Relaxed surfaces of HgNiO3 (R-3)

Miller indices refer to the conventional cell with roughly a = 5.0 Å, c = 15.2 Å. A slab's termination, or an adsorbate's site, needn't be the most stable one. Unless it was free, the lattice is the bulk crystal's, which may come from another functional.

A (0001) slab (6 Hg, 6 Ni and 18 O atoms), relaxed in r2SCAN+U:
30
Lattice="5.0724 0 0 -2.5362 4.3928 0 0 0 28.396" pbc="T T F"
Hg 0 0 7.558
O 2.079 0.011 7.981
O 4.024 1.795 7.981
O 1.506 2.587 7.981
Ni 0 2.929 9.017
Ni 2.536 1.464 9.066
O 0.944 1.692 10.073
O -1.543 2.729 10.073
O 0.599 4.365 10.073
Hg 0 0 11.153
Hg 0 2.929 12.141
O 1.517 0.227 13.163
O 4.117 1.2 13.163
O 1.974 2.965 13.163
Ni 2.536 1.464 14.146
Ni 0 0 14.25
O 3.492 0.264 15.233
O 1.019 1.237 15.233
O 3.098 2.892 15.233
Hg 0 2.929 16.255
Hg 2.536 1.464 17.243
O -0.599 1.492 18.323
O 1.543 3.128 18.323
O -0.944 4.166 18.323
Ni 0 0 19.33
Ni 0 2.929 19.379
O 0.457 1.454 20.415
O -1.506 3.27 20.415
O 1.049 4.062 20.415
Hg 2.536 1.464 20.838

A (2-1-16) slab (12 Hg, 12 Ni and 36 O atoms), relaxed in r2SCAN+U with the first 26 atoms held:
60
Lattice="7.7754 0 0 -3.3091 8.1387 0 0 0 25.0415" pbc="T T F"
O -0.131 1.273 10.724
O 2.542 2.32 10.671
O 1.289 5.521 10.716
Ni -0.493 6.122 10.686
Ni 1.65 0.671 10.754
O -1.385 4.473 10.769
Hg 5.212 0.539 11.102
O -2.105 7.008 11.059
Hg -0.746 2.858 12.139
O 3.262 4.527 12.182
O 4.598 2.124 12.516
Ni 2.816 2.726 12.487
O -0.131 6.015 12.525
O 2.542 7.062 12.472
O 1.924 1.076 12.57
Ni 1.65 5.413 12.554
O 1.204 3.612 12.86
Hg 5.212 5.281 12.903
Hg -0.746 7.6 13.939
O 6.571 1.13 13.982
O 3.178 2.618 14.326
O 5.851 3.666 14.273
O 4.598 6.866 14.317
Ni 2.816 7.468 14.288
Ni 4.959 2.016 14.355
O 1.924 5.818 14.37
O 5.153 5.694 6.836
O 2.586 1.212 6.876
O 5.405 4.462 7.194
O 6.192 0.182 7.475
Ni 3.697 6.789 7.544
Hg -0.824 7.548 7.74
Hg 4.091 1.941 7.95
O -0.139 3.349 8.046
Hg 1.547 4.328 8.356
O 3.342 5.234 8.449
O 4.599 7.64 8.824
Ni -1.489 4.178 8.894
O -0.715 5.843 8.869
Ni 6.881 0.988 9.021
O 5.633 2.448 9.157
O -0.057 7.924 10.391
Hg 3.693 6.127 10.461
Hg 0.773 2.012 14.581
O 4.524 0.215 14.651
O -1.167 5.69 15.884
Ni -2.415 7.151 16.02
Ni 5.956 3.961 16.148
O -0.133 0.498 16.217
O 5.181 2.296 16.173
O 1.124 2.905 16.592
Hg 2.919 3.811 16.686
O 4.605 4.79 16.996
Hg 0.376 6.198 17.091
Hg 5.29 0.59 17.302
Ni 0.769 1.35 17.498
O -1.726 7.957 17.566
O -0.939 3.677 17.847
O -0.687 2.445 18.206
O 1.88 6.927 18.166

A (10-14) slab (16 Hg, 16 Ni and 48 O atoms), relaxed in r2SCAN+U with the first 30 atoms held:
80
Lattice="7.7754 0 0 0 10.1448 0 0 0 25.6964" pbc="T T F"
Hg 5.212 0 10.995
Hg 5.212 5.072 10.995
Hg 7.029 2.536 11.14
Hg 7.029 7.609 11.14
Ni 2.816 2.536 11.513
O 1.204 3.497 11.547
Ni 2.816 7.609 11.513
O 1.204 8.569 11.547
O 4.598 1.984 11.754
O 4.598 7.057 11.754
O 1.924 1.023 12.176
O 1.924 6.096 12.176
O 5.851 4.049 12.848
O 5.851 9.121 12.848
O 3.178 3.088 13.27
O 3.178 8.161 13.27
O 6.571 1.576 13.477
Ni 4.959 2.536 13.511
O 6.571 6.648 13.477
Ni 4.959 7.609 13.511
Hg 0.746 2.536 13.884
Hg 0.746 7.609 13.884
Hg 2.563 0 14.029
Hg 2.563 5.072 14.029
Ni 6.125 0 14.402
O 4.513 0.961 14.436
Ni 6.125 5.072 14.402
O 4.513 6.033 14.436
O 0.131 4.52 14.643
O 0.131 9.593 14.643
O 6.806 9.249 7.062
O 4.293 8.091 7.461
O 7.764 6.793 7.631
O 4.148 2.901 7.651
O 7.586 1.663 7.751
Ni 6.12 7.741 7.787
Hg 2.035 7.474 7.936
Hg 1.823 2.445 8.086
Ni 5.911 2.429 8.057
Hg 3.582 10.071 8.136
Hg 3.855 4.962 8.247
Ni 7.254 0.02 8.592
O 5.688 6.125 8.595
O 5.553 0.779 8.702
Ni 7.348 5.296 8.662
O 1.312 4.598 8.786
O 1.301 9.58 8.801
O 6.447 3.769 9.158
O 6.461 8.646 9.287
O 2.55 1.496 9.967
O 2.546 6.594 9.962
O 7.652 0.566 10.369
O 7.667 5.609 10.466
O 3.267 4.109 10.61
Ni 1.678 5.076 10.614
O 3.267 9.176 10.605
Ni 1.658 10.141 10.606
O 5.275 3.536 15.05
O 5.332 8.6 15.094
O 1.355 1.434 15.723
O 1.429 6.542 15.707
O 6.547 5.686 16.149
O 6.419 0.631 16.155
Ni 0.418 0.012 16.423
O 2.16 4.049 16.375
Ni 0.497 5.065 16.379
O 2.053 9.195 16.469
Hg 4.15 9.93 16.667
Hg 5.855 2.803 17.118
Ni 1.497 2.449 17.215
Ni 1.395 7.6 17.165
O 0.029 3.531 17.287
Hg 3.496 5.336 17.258
Hg 5.927 7.611 17.388
O 7.724 8.614 17.374
O 3.125 1.67 17.747
O 0.647 1.029 17.923
O 0.861 6.074 17.903
O 4.056 7.121 17.968
O 3.978 2.658 18.157
